Relaxed point defects in PrInNi4 (F-43m)

Each is one defect in a periodic cell, named by the atoms that it adds and removes. Nearby atoms may have rearranged, and its site needn't be the most stable one. Unless it was free, the lattice is the bulk crystal's, which may come from another functional.

One interstitial H atom (HIn2Ni8Pr2), relaxed in r2SCAN with the lattice free:
13
Lattice="-3.5807 0 3.5807 0 0 7.1614 -7.1614 7.158 7.1614" pbc="T T T"
Ni -0.849 0.801 2.739
In -1.795 1.778 5.374
Pr -3.585 3.577 7.165
Ni -2.74 0.801 8.01
Ni -6.277 4.475 8.054
H -1.795 1.778 8.955
Ni -6.277 6.24 9.856
Ni -4.43 2.755 11.59
Ni -8.055 6.24 11.635
In -5.375 5.357 12.536
Ni -8.055 4.475 13.437
Ni -6.321 2.755 13.481
Pr -7.166 7.137 14.326
